Relaxed structures: Fm-3m RbBr(110) on Fm-3m K2Se(110)

4 cells of RbBr(110) on 3 of K2Se(110), with [1-10] along [1-1-2]; the film is strained by −3.5% and −3.5% in the plane and +3.0% along its normal. The learned potential PET-MAD placed the film on the substrate, for up to three pairs of terminations. DFT then relaxed up to 6 Å on each side of the interface, with the rest of the substrate held and the rest of the film rigid, and the same atoms of each slab alone.

The interface (32 Br, 42 K, 32 Rb and 21 Se atoms), relaxed in r2SCAN+rVV10:
127
Lattice="5.3996 7.6361 0 -10.7991 7.6361 0 0 0 50.4" pbc="T T F"
K -8.104 5.866 6.975
K -2.704 5.866 6.975
K 2.695 5.866 6.975
K -8.104 9.407 6.979
K -2.705 9.407 6.979
K 2.695 9.407 6.979
Se -5.407 7.634 7.116
Se -0.007 7.634 7.116
Se 5.392 7.634 7.116
Se -2.707 3.818 9.573
Se 2.693 3.818 9.573
Se -2.707 11.454 9.573
K -0.004 1.921 9.688
K -5.403 5.715 9.692
K -0.003 5.715 9.692
K -5.404 9.557 9.688
K -0.004 9.557 9.688
K -5.403 13.352 9.692
Se 0 0 12.34
K -2.7 1.909 12.34
K -8.099 5.727 12.34
K -2.7 5.727 12.34
K 2.7 5.727 12.34
Se -5.4 7.636 12.34
Se 0 7.636 12.34
K -8.099 9.545 12.34
K -2.7 9.545 12.34
K 0 1.909 15.04
Se -2.7 3.818 15.04
Se 2.7 3.818 15.04
K -5.4 5.727 15.04
K 0 5.727 15.04
K -5.4 9.545 15.04
K 0 9.545 15.04
Se -2.7 11.454 15.04
K -5.4 13.363 15.04
Se 0 0 17.739
K -2.7 1.909 17.739
K -8.099 5.727 17.739
K -2.7 5.727 17.739
K 2.7 5.727 17.739
Se -5.4 7.636 17.739
Se 0 7.636 17.739
K -8.099 9.545 17.739
K -2.7 9.545 17.739
K -0.015 2.023 20.319
K 0.014 5.602 20.32
K -5.404 13.377 20.347
Se -2.773 3.876 20.434
K 0 9.51 20.36
Se -8.03 11.382 20.435
K -5.421 5.746 20.511
K -5.386 9.505 20.52
Se -2.702 11.44 20.632
Se -0.171 0.24 22.874
Se 0.168 7.362 22.892
K 2.471 9.52 22.939
K 2.93 5.716 22.952
K -8.393 6.028 23.115
K -2.415 9.202 23.127
Se -5.406 7.614 23.228
K -2.653 5.717 23.356
K -8.159 9.512 23.357
Br -3.453 3.506 25.79
Br -7.355 11.694 25.795
Rb -0.808 1.377 26.006
Rb -5.984 5.656 26.029
Rb 0.745 6.112 26.004
Rb -4.839 9.525 26.045
Br -8.761 7.358 26.191
Br -2.076 7.804 26.193
Rb -0.034 9.504 28.348
Br -2.715 11.4 28.303
Br -0.021 3.75 28.446
Rb -5.396 13.296 28.362
Rb -2.73 5.603 28.538
Br 2.673 7.57 28.454
Rb -8.101 9.556 28.533
Br -5.417 7.578 28.673
Rb -1.369 1.851 30.957
Br -4.068 3.76 30.957
Rb -6.768 5.668 30.957
Rb 1.331 5.668 30.957
Br -9.468 7.577 30.957
Br -1.369 7.577 30.957
Rb -4.069 9.487 30.957
Br -6.768 11.396 30.957
Br -0.019 3.759 33.453
Rb -2.719 5.668 33.453
Br -5.418 7.577 33.453
Br 2.681 7.577 33.453
Rb -8.118 9.487 33.453
Rb -0.019 9.487 33.453
Br -2.719 11.396 33.453
Rb -5.418 13.305 33.453
Rb -1.369 1.851 35.949
Br -4.068 3.76 35.949
Rb -6.768 5.668 35.949
Rb 1.331 5.668 35.949
Br -9.468 7.577 35.949
Br -1.369 7.577 35.949
Rb -4.069 9.487 35.949
Br -6.768 11.396 35.949
Br -0.019 3.759 38.445
Rb -2.719 5.668 38.445
Br -5.418 7.577 38.445
Br 2.681 7.577 38.445
Rb -8.118 9.487 38.445
Rb -0.019 9.487 38.445
Br -2.719 11.396 38.445
Rb -5.418 13.305 38.445
Rb -1.36 1.852 40.972
Br -4.064 3.755 40.977
Rb -6.76 5.67 40.972
Rb 1.34 5.67 40.972
Br -9.463 7.573 40.977
Br -1.364 7.573 40.977
Rb -4.06 9.488 40.972
Br -6.763 11.391 40.977
Br -0.011 3.762 43.404
Rb -2.715 5.665 43.387
Br -5.41 7.58 43.404
Br 2.689 7.58 43.404
Rb -8.115 9.483 43.387
Rb -0.015 9.483 43.387
Br -2.71 11.398 43.404
Rb -5.415 13.301 43.387

The strained slab of Fm-3m RbBr(110) alone (32 Br and 32 Rb atoms), relaxed in r2SCAN+rVV10:
64
Lattice="5.3996 7.6361 0 -10.7991 7.6361 0 0 0 30.72" pbc="T T F"
Br -1.556 7.706 6.648
Rb -1.176 1.717 6.689
Br -3.885 3.621 6.654
Rb -6.589 5.513 6.693
Rb 1.148 5.809 6.689
Br -9.283 7.439 6.66
Rb -4.259 9.611 6.689
Br -6.958 11.526 6.658
Br -0.018 3.758 9.102
Rb -2.714 5.663 9.082
Br -5.422 7.565 9.097
Br 2.675 7.585 9.107
Rb -8.115 9.481 9.089
Rb -0.021 9.485 9.088
Br -2.731 11.389 9.109
Rb -5.425 13.311 9.091
Rb -1.377 1.849 11.625
Br -4.076 3.758 11.625
Rb -6.776 5.667 11.625
Rb 1.323 5.667 11.625
Br -9.476 7.576 11.625
Br -1.377 7.576 11.625
Rb -4.076 9.485 11.625
Br -6.776 11.394 11.625
Br -0.027 3.758 14.121
Rb -2.727 5.667 14.121
Br -5.426 7.576 14.121
Br 2.673 7.576 14.121
Rb -8.126 9.485 14.121
Rb -0.027 9.485 14.121
Br -2.726 11.394 14.121
Rb -5.426 13.303 14.121
Rb -1.377 1.849 16.617
Br -4.076 3.758 16.617
Rb -6.776 5.667 16.617
Rb 1.323 5.667 16.617
Br -9.476 7.576 16.617
Br -1.377 7.576 16.617
Rb -4.076 9.485 16.617
Br -6.776 11.394 16.617
Br -0.027 3.758 19.114
Rb -2.727 5.667 19.114
Br -5.426 7.576 19.114
Br 2.673 7.576 19.114
Rb -8.126 9.485 19.114
Rb -0.027 9.485 19.114
Br -2.726 11.394 19.114
Rb -5.426 13.303 19.114
Rb -1.368 1.85 21.64
Br -4.072 3.753 21.645
Rb -6.767 5.668 21.64
Rb 1.332 5.668 21.64
Br -9.471 7.571 21.645
Br -1.372 7.571 21.645
Rb -4.068 9.486 21.64
Br -6.771 11.39 21.645
Br -0.018 3.761 24.072
Rb -2.723 5.663 24.055
Br -5.418 7.579 24.072
Br 2.681 7.579 24.072
Rb -8.123 9.481 24.055
Rb -0.023 9.481 24.055
Br -2.718 11.397 24.072
Rb -5.423 13.299 24.055
